Relaxed structures: amorphous La0.6Zr0.4O1.24N0.31 on 4H-SiC

The learned potential PET-MAD made the insulator by melting and quenching. DFT then relaxed each cell, the stacks only partly.

A cell of the glass alone (La21N11O43Zr14), relaxed in r2SCAN:
89
Lattice="11.7135 -0.0607 0.1283 -0.0607 11.0241 0.0575 0.1283 0.0575 11.3795" pbc="T T T"
O 4.621 3.526 0.134
Zr 2.602 8.635 0.138
La 4.597 0.824 0.161
N 10.92 1.718 0.208
O 0.526 8.848 0.227
N 7.709 3.156 0.441
O 2.654 10.549 0.773
Zr 6.187 4.517 0.931
O 10.195 4.851 0.854
La 6.929 7.971 0.905
La 8.576 1 1.167
Zr 11.686 3.283 1.31
O 9.634 8.015 1.29
La 0.407 11.006 1.393
O 5.203 6.271 1.605
La 11.688 6.756 1.705
N 2.357 7.307 1.668
La 2.939 4.881 1.936
O 1.383 2.117 2.036
O 7.751 9.762 2.236
O 5.027 0.702 2.442
O 0.679 4.873 2.783
O 10.357 2.858 3.033
O 6.463 4.486 3.004
La 8.91 4.757 3.056
Zr 9.466 8.962 3.132
O 7.53 1.448 3.22
O 7.682 6.987 3.301
N 10.303 10.856 3.346
O 1.503 10.354 3.51
La 3.109 1.207 3.579
O 4.999 8.471 3.596
Zr 5.568 6.497 3.697
O 11.14 7.823 3.736
La 2.627 8.281 3.823
O 3.166 3.482 3.908
La 6.336 10.427 3.96
O 3.63 6.15 4.214
Zr 9.318 1.531 4.292
La 6.147 2.88 4.66
La 0.783 3.496 4.701
O 8.399 3.312 4.938
O 8.371 9.011 4.915
Zr 0.159 11 5
O 9.563 5.726 5.125
Zr 8.054 7.013 5.429
N 1.609 1.353 5.456
O 4.844 0.871 5.625
O 7.665 0.586 5.723
N 6.213 6.198 5.694
N 10.459 1.208 5.917
La 11.338 6.88 6.21
O 2.046 7.725 6.314
O 11.616 9.414 6.428
O 0.777 4.921 6.557
La 3.604 5.978 6.602
La 9.164 10.201 6.873
O 6.479 2.808 7.044
Zr 6.07 0.758 7.24
O 8.926 7.591 7.219
La 8.868 3.052 7.314
La 2.727 1.443 7.536
O 3.068 10.11 7.746
O 3.307 4.035 8.023
Zr 1.287 9.002 7.971
N 6.412 9.845 8.131
O 4.89 7.164 8.299
N 8.764 0.933 8.551
O 11.738 7.398 8.588
La 7.214 6.872 8.709
O 0.945 2.108 8.848
O 7.83 4.591 8.813
Zr 4.508 9.069 8.799
N 4.916 1.363 8.902
La 5.389 3.593 9.043
La 0.953 4.368 9.006
O 11.73 10.321 9.056
O 10.353 3.435 9.262
O 2.533 8.278 9.507
Zr 10.818 1.223 9.613
Zr 7.663 10.558 9.748
O 8.076 8.555 10.114
La 10.486 8.593 10.353
Zr 8.925 4.393 10.706
O 4.773 9.168 10.798
O 9.599 10.682 10.761
N 7.5 5.887 11.191
O 6.882 0.214 11.302
O 1.346 4.554 11.405

A cell of the glass alone (La21N11O43Zr14), relaxed in r2SCAN:
89
Lattice="11.6477 0.1571 -0.3082 0.1571 10.8538 -0.1647 -0.3082 -0.1647 11.2417" pbc="T T T"
Zr 3.321 2.552 -0.092
La 2.593 7.636 -0.07
O 7.985 8.082 -0.134
O 7.292 0.19 0.157
Zr 4.923 5.103 0.185
O 0.268 7.444 0.449
O 7.831 2.858 0.479
O 9.414 5.609 0.541
O 1.105 9.963 0.928
O 6.783 5.491 0.976
O 1.817 1.864 1.087
O 4.304 8.879 1.145
O 4.776 3.237 1.428
La 0.053 5.361 1.359
O 9.952 9.584 1.498
O 10.217 3.344 1.553
O 3.879 6.197 1.615
La 8.692 0.892 1.735
Zr 8.251 4.39 1.872
La 3.117 10.714 1.928
La 8.536 7.649 2.08
Zr 0.22 8.852 2.389
O 10.941 7.23 2.826
O 2.213 8.043 2.805
Zr 4.32 7.629 2.928
N 6.554 0.642 3.138
Zr 5.37 2.405 3.159
O 6.384 8.121 3.152
La 0.385 2.238 3.338
O 8.444 5.755 3.335
O 7.205 3.421 3.352
O 3.439 1.744 3.451
O 0.705 4.637 3.698
N 0.804 10.194 3.896
O 10.047 1.62 3.986
N 4.077 9.636 4.107
Zr 6.09 9.925 4.246
O 4.376 6.45 4.638
Zr 11.389 6.195 4.724
O 4.976 3.514 4.929
La 6.725 5.46 4.91
Zr 2.114 8.966 4.877
La 2.863 4.694 5.007
La 8.055 1.824 5.226
O 1.252 2.15 5.48
La 3.283 1.027 5.689
O 9.635 6.515 5.708
N 1.177 7.283 5.659
O 5.867 0.666 5.79
La 11.307 0.669 5.947
O 6.662 8.959 6.027
O 9.034 10.745 6.09
O 7.733 3.895 6.216
O 0.169 4.793 6.727
N 2.086 10.069 6.699
La 8.826 8.461 6.773
O 3.416 4.598 7.206
O 9.923 2.141 7.316
La 9.662 4.65 7.392
O 6.215 5.86 7.544
Zr 6.205 10.515 7.482
La 5.603 3.388 7.624
O 4.274 1.129 7.767
La 4.304 6.989 7.819
La 0.825 8.297 7.938
N 10.716 9.978 8.278
Zr 8.978 0.678 8.456
N 4.847 9.344 8.545
O 7.874 9.698 8.531
N 6.89 1.388 8.606
La 1.575 4.284 8.69
O 9.242 6.967 8.679
Zr 3.369 10.754 8.82
O 2.083 6.609 8.963
O 8.306 3.976 9.232
O 1.951 1.811 9.452
O 1.996 9.453 9.679
La 7.343 5.978 9.833
N 4.992 3.448 9.978
O 11.164 4.063 9.975
O 4.828 6.622 10.177
La 9.672 8.732 10.215
N 9.652 1.18 10.38
La 0.276 0.417 10.537
Zr 6.113 1.724 10.495
Zr 9.489 3.189 10.64
N 4.155 0.629 10.837
La 5.686 9.187 10.839
O 2.508 4.436 10.958

A cell of the glass alone (La21N11O43Zr14), relaxed in r2SCAN:
89
Lattice="11.4065 0.1041 0.1728 0.1041 10.7866 0.053 0.1728 0.053 11.486" pbc="T T T"
O 2.933 4.813 0.132
Zr 3.339 6.816 0.448
O 5.342 3.392 0.498
Zr 0.728 5.148 0.491
N 1.167 2.957 0.616
Zr 6.462 6.982 0.601
O 6.502 9.05 0.638
N 9.613 9.696 0.634
La 10.493 1.223 0.742
Zr 3.205 2.721 0.74
O 10.365 6.713 0.933
O 7.412 5.195 1.411
O 3.205 0.756 1.471
O 10.093 4.029 1.532
O 3.33 8.646 1.487
O 4.849 6.238 1.85
Zr 1.781 10.086 2.128
O 0.41 8.559 2.233
O 1.201 5.429 2.415
O 0.36 0.726 2.629
Zr 5.498 4.291 2.646
La 9.122 8.463 2.624
O 3.724 3.279 2.803
O 7.007 7.579 2.997
O 6.842 2.796 3.187
La 0.887 3.199 3.212
La 8.676 4.284 3.404
La 4.899 8.532 3.362
O 5.831 10.617 3.806
La 0.47 6.814 3.985
O 2.757 10.102 3.995
O 9.36 10.083 4.171
O 9.536 6.437 4.298
La 4.07 1.329 4.433
La 7.589 0.877 4.549
O 2.623 7.48 4.548
N 10.218 2.993 4.584
N 5.702 4.96 4.605
O 1.772 1.883 5.014
La 11.041 0.686 5.175
La 7.221 6.719 5.297
N 1.021 4.793 5.463
O 5.09 7.86 5.622
La 3.658 5.757 5.767
Zr 2.647 9.075 5.853
O 6.071 1.714 6.099
Zr 10.36 4.417 6.233
O 3.905 3.279 6.377
N 8.113 4.423 6.405
Zr 6.18 3.708 6.533
O 0.782 9.556 6.483
Zr 1.788 3.131 6.606
O 4.006 10.331 6.568
O 9.271 0.444 6.678
O 2.831 7.653 7.416
N 11.14 3.125 7.546
O 5.48 5.705 7.523
O 7.497 7.873 7.453
O 10.135 6.335 7.565
La 9.563 8.977 7.644
O 2.182 1.499 7.974
La 5.121 8.23 7.997
La 4.567 1.25 8.186
O 2.334 4.575 8.288
La 9.257 1.806 8.549
La 7.96 5.684 8.537
La 0.807 6.414 8.558
N 6.219 3.225 8.704
La 1.526 10.233 8.937
O 8.623 10.262 9.182
O 3.867 9.962 9.322
La 4.381 4.705 9.464
O 11.26 8.627 9.516
La 1.147 2.893 9.663
O 11.151 1.154 9.835
O 3.562 2.383 10.232
O 8.459 4.007 10.177
O 6.083 0.727 10.297
O 11.137 4.974 10.413
N 5.062 7.028 10.617
Zr 6.827 2.629 10.694
O 8.156 6.77 10.764
N 1.629 6.978 10.986
Zr 8.107 10.354 11.08
N 8.464 1.5 11.319
La 4.602 10.225 11.435
O 1.348 10.113 11.534
Zr 9.297 5.195 11.61
Zr 11.482 8.524 11.635

A cell of the glass alone (La21N11O43Zr14), relaxed in r2SCAN:
89
Lattice="11.6968 0.3796 -0.1425 0.3796 11.0017 0.0541 -0.1425 0.0541 11.1266" pbc="T T T"
O 11.389 8.649 -0.089
N 7.472 1.831 -0.033
N 8.808 6.947 -0.049
O 9.142 10.122 -0.03
La 2.383 3.238 0.126
La 0.676 10.515 0.152
O 6.559 4.997 0.346
La 6.915 9.195 0.315
La 1.469 6.886 0.487
O 0.329 4.412 0.837
O 5.057 10.597 0.755
O 4.024 6.648 0.919
Zr 8.992 0.916 1.421
Zr 7.68 6.114 1.717
O 1.944 9.122 1.681
La 9.929 8.332 1.752
La 5.606 1.431 1.971
O 9.423 2.786 2.013
O 3.858 3.557 2.229
O 7.824 10.777 2.195
Zr 4.787 5.318 2.347
N 6.964 7.882 2.32
O 11.011 10.95 2.312
La 4.029 9.187 2.444
O 0.26 6.903 2.587
O 9.369 5.556 2.673
La 11.618 5.022 3.036
N 6.674 4.874 3.209
O 1.18 2.659 3.272
Zr 8.414 3.662 3.707
N 4.231 0.292 3.768
O 7.283 2.036 3.786
N 4.19 6.194 4.03
La 0.548 8.792 3.995
O 9.809 8.596 4.09
La 11.477 1.623 4.215
La 7.58 9.556 4.216
La 3.243 2.485 4.308
O 10.357 3.545 4.358
O 2.817 9.033 4.512
La 6.24 5.728 5.392
O 1.945 1.058 5.594
Zr 3.104 7.073 5.558
O 7.439 7.704 5.651
O 8.76 11.004 5.728
O 8.015 3.945 5.839
O 1.038 7.232 5.819
Zr 3.878 10.378 5.801
O 4.928 3.45 5.896
O 11.7 10.416 5.86
La 6.689 1.749 6.182
La 9.839 7.365 6.227
O 5.812 10.738 6.317
O 10.7 2.072 6.573
O 10.566 5.22 6.611
N 4.248 8.315 6.631
O 2.979 5.409 6.873
Zr 10.236 11.175 7.028
Zr 9.559 3.669 7.39
Zr 4.2 3.942 7.731
La 6.475 8.863 7.654
O 3.173 10.741 7.825
O 8.542 1.699 7.925
La 1.475 8.793 7.903
La 1.06 1.399 7.974
La 0.852 5.196 8.082
N 8.405 7.288 8.22
O 5.535 2.361 8.431
N 11.362 7.581 8.362
O 9.27 9.971 8.379
O 2.636 2.994 8.55
O 11.886 10.918 8.646
O 11.109 3.713 8.817
N 5.352 5.124 8.915
O 8.269 4.241 9.138
O 6.705 10.662 9.343
Zr 9.831 8.275 9.47
La 4.109 0.619 9.597
Zr 8.079 0.601 9.624
Zr 7.376 6.233 9.554
O 2.653 8.013 9.746
N 5.885 7.757 9.773
Zr 4.181 6.684 9.976
Zr 6.21 3.378 10.135
O 2.353 5.308 10.069
O 1.774 1.123 10.486
O 10.009 1.453 10.827
La 9.915 3.832 10.914
O 4.55 2.585 10.986

A cell of the glass alone (La21N11O43Zr14), relaxed in r2SCAN:
89
Lattice="11.7057 -0.0774 0.0875 -0.0774 10.7515 -0.0916 0.0875 -0.0916 11.3499" pbc="T T T"
O 2.8 8.829 0.002
O 7.008 10.171 0.212
Zr 2.415 2.893 0.298
O 3.445 0.966 0.474
La 2.382 6.335 0.596
La 5.371 8.421 0.79
O 0.597 1.84 0.919
Zr 8.363 3.203 0.918
N 8.764 5.191 1.547
N 6.604 2.568 1.774
Zr 10.781 5.982 1.755
N 4.289 6.636 1.831
La 8.724 10.142 1.792
N 2.445 4.111 2.017
La 2.155 10.312 1.988
N 9.417 1.872 2.216
La 4.92 4.366 2.256
O 1.004 6.595 2.477
N 9.975 7.642 2.546
O 4.46 9.819 2.456
O 7.061 8.087 2.627
Zr 11.272 2.217 2.739
O 11.256 4.266 3.054
Zr 8.071 6.494 3.184
O 0.455 0.538 3.354
O 7.27 0.243 3.647
O 3.188 1.175 3.62
Zr 1.573 4.959 3.649
Zr 5.251 0.651 3.712
O 1.901 9.015 3.893
O 6.846 4.979 3.967
La 3.95 7.91 4.147
La 8.048 2.569 4.304
La 11.346 8.243 4.399
Zr 1.657 1.218 4.879
O 10.561 2.069 4.943
O 5.685 2.315 4.921
O 1.248 3.169 4.866
N 3.114 5.604 4.949
O 8.74 7.173 4.971
La 7.375 9.21 5.172
O 9.685 9.785 5.175
O 5.057 10.161 5.153
O 0.251 5.908 5.398
O 5.674 7.243 5.79
La 5.335 4.787 5.903
O 0.481 10.625 6.033
Zr 11.173 3.733 6.079
O 9.261 4.233 6.088
Zr 10.195 0.574 6.493
O 8.226 1.287 6.458
O 2.856 1.104 6.593
O 2.729 8.115 6.585
Zr 2 6.176 6.68
La 8.751 6.324 7.07
La 5.591 0.926 7.163
Zr 2.115 9.966 7.19
O 6.802 9.362 7.448
O 0.965 4.427 7.452
O 10.874 2.382 7.617
O 4.908 3.112 7.787
O 6.97 5.125 7.753
O 3.63 5.649 7.856
La 5.014 7.957 7.889
La 2.65 2.991 8.12
O 10.059 -0.106 8.399
O 0.667 6.85 8.37
La 8.462 2.961 8.453
N 3.95 10.135 8.46
O 9.827 4.954 8.897
O 9.112 7.749 9.04
N 1.177 9.946 8.961
O 6.895 1.246 9.15
Zr 0.068 5.221 9.335
La 8.044 9.935 9.367
La 5.338 4.83 9.544
O 2.068 1.62 9.812
La 11.237 8.392 9.849
O 6.096 7.107 10.073
Zr 2.817 10.388 10.069
La 11.31 1.139 10.154
O 1.589 4.232 10.31
O 7.372 4.043 10.532
O 9.447 2.373 10.559
La 8.461 6.103 10.597
N 11.25 6.254 11.106
O 10.103 10.021 11.137
La 5.766 1.527 11.221
N 4.379 3.546 11.24

A cell of the glass alone (La21N11O43Zr14), relaxed in r2SCAN:
89
Lattice="11.2894 -0.2535 0.217 -0.2535 11.1246 -0.5926 0.217 -0.5926 11.6395" pbc="T T T"
O 3.129 6.961 -0.083
O 0.211 7.365 0.101
La 0.142 0.395 0.173
Zr 9.49 2.92 0.315
N 5.571 8.981 0.281
La 6.131 3.161 0.73
O 1.558 4.732 0.672
O 9.502 9.464 0.668
N 10.06 4.719 1.135
O 2.221 9.09 1.334
La 4.449 -0.107 1.441
O 4.168 4.245 1.492
O 11.007 2.103 1.629
La 9.068 6.748 1.792
O 2.129 0.611 2.037
O 8.079 2.623 2.009
La 2.072 6.764 2.114
N 6.993 10.703 2.07
La 1.916 2.926 2.261
La 5.923 8.413 2.425
O 5.323 1.915 2.557
N 6.692 5.968 2.567
Zr 9.067 10.173 2.662
Zr 1.644 10.203 3.015
Zr 4.913 5.138 3.211
Zr 7.14 1.365 3.427
O 4.147 7.041 3.371
La 9.844 3.651 3.489
N 8.379 8.558 3.618
O 3.817 10.207 3.61
O 2.734 4.744 3.672
N 10.934 10.13 3.659
O 10.033 6.05 3.97
O 1.571 8.311 3.954
N 9.111 0.985 4.416
N 0.583 3.074 4.391
La 7.457 6.303 4.922
O 5.605 4.65 5.023
O 1.948 0.551 5.102
La 10.559 8.085 5.169
Zr 11.104 0.973 5.263
O 5.974 1.19 5.264
O 8.361 3.97 5.455
Zr 2.242 4.065 5.504
La 3.613 8.06 5.489
La 7.048 10.343 5.46
Zr 3.911 0.579 5.656
N 6.338 8.156 6.109
O 3.371 2.604 6.304
O 2.909 5.896 6.364
La 6.558 3.062 6.615
N 3.715 10.457 6.623
O 9.061 6.812 6.699
O 8.869 9.702 6.747
O 1.004 7.897 6.894
O 0.895 4.401 7.023
La 9.876 4.649 7.113
O 10.912 1.341 7.228
Zr 7.706 8.12 7.746
O 7.155 0.847 7.922
Zr 1.627 6.209 7.955
La 1.783 9.714 8.168
O 8.088 3.875 8.252
La 1.536 2.395 8.545
La 9.519 0.365 8.804
O 7.092 6.481 8.803
O 2.898 7.393 8.974
O 6.411 9.254 9.003
O 10.96 5.882 9.238
La 5.292 0.14 9.281
O 0.715 0.369 9.413
O 9.083 8.722 9.366
O 1.932 4.668 9.482
O 3.625 1.991 9.666
Zr 7.725 4.881 9.982
La 5.202 7.337 10.009
N 0.652 8.922 10.066
O 10.955 2.814 10.332
Zr 10.296 7.511 10.37
O 3.399 9.646 10.36
O 5.884 4.804 10.608
O 8.094 3.07 10.932
La 3.7 4.086 10.87
Zr 0.35 4.828 11.03
Zr 2.237 8.035 11.005
O 8.812 6.178 11.103
La 7.607 9.772 11.136
O 9.541 0.351 11.213
O 6.08 0.413 11.48

A periodic stack with two interfaces, and hydrogen caps where the channel is cut (C120H24La21N13O52Si120Zr14), relaxed in r2SCAN:
364
Lattice="9.2284 5.328 0 -9.2284 5.328 0 0 0 45.3441" pbc="T T T"
Si -1.56 2.659 0.005
Si -6.179 5.23 0.011
Si 1.514 7.964 0.03
Si 0.025 10.545 0.019
Si -1.557 7.985 0.431
C 1.509 4.414 0.516
C -0.004 1.727 0.556
C -4.619 4.413 0.633
C -1.587 4.439 0.606
C 4.606 4.455 0.596
C -6.148 7.06 0.568
C -3.11 7.099 0.627
C -0.019 7.065 0.639
C 3.075 7.093 0.591
C 6.159 7.084 0.641
C 1.538 9.716 0.691
C -1.541 9.754 0.703
Si 1.531 4.429 2.45
Si 0.005 1.768 2.477
Si -4.611 4.429 2.507
Si -1.548 4.436 2.492
Si 4.607 4.448 2.488
Si -6.156 7.1 2.481
Si 3.082 7.103 2.491
Si 6.149 7.101 2.506
Si 1.544 9.761 2.539
Si 7.689 4.448 2.574
Si -3.09 7.098 2.557
Si 0.006 7.091 2.555
C -1.538 0.888 3.142
C 1.538 0.888 3.142
C -6.152 3.552 3.142
C -3.076 3.552 3.142
C 0 3.552 3.142
C 3.076 3.552 3.142
C 6.152 3.552 3.142
C -4.614 6.216 3.142
C -1.538 6.216 3.142
C 1.538 6.216 3.142
C 4.614 6.216 3.142
C 0 8.88 3.142
Si -1.538 0.888 5.036
Si 1.538 0.888 5.036
Si -6.152 3.552 5.036
Si -3.076 3.552 5.036
Si 0 3.552 5.036
Si 3.076 3.552 5.036
Si 6.152 3.552 5.036
Si -4.614 6.216 5.036
Si -1.538 6.216 5.036
Si 1.538 6.216 5.036
Si 4.614 6.216 5.036
Si 0 8.88 5.036
C -3.076 1.776 5.666
C 0 1.776 5.666
C 3.076 1.776 5.666
C -7.69 4.44 5.666
C -4.614 4.44 5.666
C -1.538 4.44 5.666
C 1.538 4.44 5.666
C 4.614 4.44 5.666
C 7.69 4.44 5.666
C -3.076 7.104 5.666
C 0 7.104 5.666
C 3.076 7.104 5.666
Si -3.076 1.776 7.554
Si 0 1.776 7.554
Si 3.076 1.776 7.554
Si -7.69 4.44 7.554
Si -4.614 4.44 7.554
Si -1.538 4.44 7.554
Si 1.538 4.44 7.554
Si 4.614 4.44 7.554
Si 7.69 4.44 7.554
Si -3.076 7.104 7.554
Si 0 7.104 7.554
Si 3.076 7.104 7.554
C 0 0 8.178
C -4.614 2.664 8.178
C -1.538 2.664 8.178
C 1.538 2.664 8.178
C 4.614 2.664 8.178
C -6.152 5.328 8.178
C -3.076 5.328 8.178
C 0 5.328 8.178
C 3.076 5.328 8.178
C 6.152 5.328 8.178
C -1.538 7.992 8.178
C 1.538 7.992 8.178
Si 0 0 10.071
Si -4.614 2.664 10.071
Si -1.538 2.664 10.071
Si 1.538 2.664 10.071
Si 4.614 2.664 10.071
Si -6.152 5.328 10.071
Si -3.076 5.328 10.071
Si 0 5.328 10.071
Si 3.076 5.328 10.071
Si 6.152 5.328 10.071
Si -1.538 7.992 10.071
Si 1.538 7.992 10.071
C -3.076 1.776 10.702
C 0 1.776 10.702
C 3.076 1.776 10.702
C -7.69 4.44 10.702
C -4.614 4.44 10.702
C -1.538 4.44 10.702
C 1.538 4.44 10.702
C 4.614 4.44 10.702
C 7.69 4.44 10.702
C -3.076 7.104 10.702
C 0 7.104 10.702
C 3.076 7.104 10.702
H -3.076 1.776 11.772
H 0 1.776 11.772
H 3.076 1.776 11.772
H -7.69 4.44 11.772
H -4.614 4.44 11.772
H -1.538 4.44 11.772
H 1.538 4.44 11.772
H 4.614 4.44 11.772
H 7.69 4.44 11.772
H -3.076 7.104 11.772
H 0 7.104 11.772
H 3.076 7.104 11.772
H -3.076 1.776 15.632
H 0 1.776 15.632
H 3.076 1.776 15.632
H -7.69 4.44 15.632
H -4.614 4.44 15.632
H -1.538 4.44 15.632
H 1.538 4.44 15.632
H 4.614 4.44 15.632
H 7.69 4.44 15.632
H -3.076 7.104 15.632
H 0 7.104 15.632
H 3.076 7.104 15.632
C -3.076 1.776 16.702
C 0 1.776 16.702
C 3.076 1.776 16.702
C -7.69 4.44 16.702
C -4.614 4.44 16.702
C -1.538 4.44 16.702
C 1.538 4.44 16.702
C 4.614 4.44 16.702
C 7.69 4.44 16.702
C -3.076 7.104 16.702
C 0 7.104 16.702
C 3.076 7.104 16.702
Si 0 0 17.333
Si -4.614 2.664 17.333
Si -1.538 2.664 17.333
Si 1.538 2.664 17.333
Si 4.614 2.664 17.333
Si -6.152 5.328 17.333
Si -3.076 5.328 17.333
Si 0 5.328 17.333
Si 3.076 5.328 17.333
Si 6.152 5.328 17.333
Si -1.538 7.992 17.333
Si 1.538 7.992 17.333
C 0 0 19.227
C -4.614 2.664 19.227
C -1.538 2.664 19.227
C 1.538 2.664 19.227
C 4.614 2.664 19.227
C -6.152 5.328 19.227
C -3.076 5.328 19.227
C 0 5.328 19.227
C 3.076 5.328 19.227
C 6.152 5.328 19.227
C -1.538 7.992 19.227
C 1.538 7.992 19.227
Si -3.076 1.776 19.85
Si 0 1.776 19.85
Si 3.076 1.776 19.85
Si -7.69 4.44 19.85
Si -4.614 4.44 19.85
Si -1.538 4.44 19.85
Si 1.538 4.44 19.85
Si 4.614 4.44 19.85
Si 7.69 4.44 19.85
Si -3.076 7.104 19.85
Si 0 7.104 19.85
Si 3.076 7.104 19.85
C -3.076 1.776 21.738
C 0 1.776 21.738
C 3.076 1.776 21.738
C -7.69 4.44 21.738
C -4.614 4.44 21.738
C -1.538 4.44 21.738
C 1.538 4.44 21.738
C 4.614 4.44 21.738
C 7.69 4.44 21.738
C -3.076 7.104 21.738
C 0 7.104 21.738
C 3.076 7.104 21.738
Si -1.538 0.888 22.369
Si 1.538 0.888 22.369
Si -6.152 3.552 22.369
Si -3.076 3.552 22.369
Si 0 3.552 22.369
Si 3.076 3.552 22.369
Si 6.152 3.552 22.369
Si -4.614 6.216 22.369
Si -1.538 6.216 22.369
Si 1.538 6.216 22.369
Si 4.614 6.216 22.369
Si 0 8.88 22.369
C -1.538 0.888 24.262
C 1.538 0.888 24.262
C -6.152 3.552 24.262
C -3.076 3.552 24.262
C 0 3.552 24.262
C 3.076 3.552 24.262
C 6.152 3.552 24.262
C -4.614 6.216 24.262
C -1.538 6.216 24.262
C 1.538 6.216 24.262
C 4.614 6.216 24.262
C 0 8.88 24.262
Si -3.073 1.785 24.866
Si 0.002 1.774 24.896
Si 3.08 1.781 24.905
Si -4.615 4.446 24.881
Si -1.536 4.445 24.909
Si 1.529 4.44 24.908
Si 4.608 4.441 24.866
Si 7.689 4.444 24.901
Si -3.07 7.106 24.889
Si 0.003 7.102 24.91
Si 3.09 7.105 24.899
Si 1.538 9.765 24.888
C -3.056 1.819 26.728
C 4.601 4.463 26.73
C 0.01 1.77 26.794
C 3.093 1.8 26.825
C -7.686 4.437 26.773
C -4.619 4.482 26.752
C -1.544 4.462 26.802
C 1.516 4.451 26.799
C 7.676 4.466 26.82
C -3.053 7.133 26.776
C 0.025 7.12 26.819
C 3.133 7.115 26.811
Si 6.101 5.402 27.331
Si -4.539 2.738 27.396
Si -1.524 2.678 27.379
Si 1.529 2.671 27.43
Si 4.651 2.716 27.381
Si -9.212 5.323 27.42
Si -6.156 5.334 27.394
Si 3.067 5.32 27.377
Si -3.09 5.366 27.401
Si -1.508 8 27.409
Si 1.59 7.983 27.4
Si -0.027 5.353 27.536
O -1.545 2.646 29.024
O -4.297 2.904 29.022
O 4.81 2.871 29.026
O 3.002 5.249 29.039
O -6.243 5.293 29.04
O -3.191 5.416 29.033
O 5.895 5.496 28.96
O 1.764 7.987 29.045
O 1.475 2.666 29.08
O -1.522 8.064 29.086
O 0.11 10.569 29.081
N -0.06 5.365 29.239
Zr 6.42 3.905 30.038
Zr 1.481 4.485 30.178
Zr -2.705 3.843 30.317
Zr 1.562 9.546 30.285
La 3.83 6.956 30.609
La -5.196 6.665 30.666
La -0.299 1.625 30.805
O 7.3 5.241 31.28
La -0.864 6.605 31.36
O -0.835 3.938 31.509
O 0.302 8.618 31.526
O 2.455 3.137 31.567
O -6.094 3.756 31.616
O -3.321 5.338 31.587
O -3.307 8.059 31.577
O -7.652 5.888 31.738
O 1.7 5.916 31.674
N -3.438 2.635 31.918
O 4.464 5.456 32.281
Zr 6.423 5.989 32.876
Zr -4.356 4.235 33.014
O -5.158 6.293 33.239
N -0.915 1.496 33.434
Zr 2.093 2.185 33.354
Zr 2.753 5.082 33.42
La 1.326 9.39 33.522
Zr -3.546 8.021 33.646
Zr -1.028 3.445 33.798
O -1.516 7.241 33.75
N 0.984 3.934 33.859
N 3.648 3.336 34.298
N 6.42 4.539 34.338
O -2.883 4.32 34.378
O -5.763 3.76 34.539
O -7.649 6.204 34.915
N 2.812 6.11 35.218
O 0.378 8.945 35.546
O -3.424 7.279 35.677
La -0.68 0.632 35.848
Zr -1.289 7.753 35.791
N -0.851 3.075 36.002
La -5.571 6.446 36.01
Zr 3.311 7.869 36.215
La 1.097 4.441 36.281
La 4.922 4.61 36.259
La -2.604 4.455 36.757
O 5.078 7.184 36.811
N -0.747 6.154 36.915
O -1.934 9.361 37.057
O -5.332 4.554 37.296
O 3.256 3.099 37.367
O 2.453 7.701 38.093
O 0.001 0.867 38.52
O 4.882 4.948 38.691
N 1.062 4.174 38.835
O -2.318 3.366 38.904
Zr -0.415 2.77 39.13
La -7.182 4.572 39.084
La 0.46 6.578 39.083
Zr 3.096 4.024 39.233
La 4.904 7.254 39.201
La 7.401 4.399 39.351
N 0.387 8.758 40.341
O 2.98 5.831 40.57
O 6.474 6.219 40.66
O 3.196 2.845 40.805
O -5.559 4.361 40.754
O -0.699 5.894 40.941
O -0.329 2.88 41.107
O -2.613 8.537 41.152
La -2.071 4.394 42.12
La 5.003 4.66 42.134
La 1.345 4.418 42.175
La -5.406 6.45 42.322
La 3.028 8.026 42.309
La -0.995 0.94 42.411
La -0.743 7.807 42.371
N -0.287 5.424 43.52
O 1.619 2.495 43.578
N 6.465 5.305 43.641
O 3.08 5.386 43.609
O -4.487 2.659 43.686
O -1.561 2.752 43.712
O 4.652 2.751 43.691
O -6.251 4.989 43.733
O -3.324 5.515 43.672
O 1.358 7.872 43.75
O 0.052 10.205 43.779
Si 1.543 2.601 45.224
Si -0.085 5.301 45.203
Si -4.574 2.641 45.319
Si 4.597 2.699 45.324
Si -3.136 5.328 45.305
Si 3.064 5.328 45.263
Si 6.188 5.323 45.29
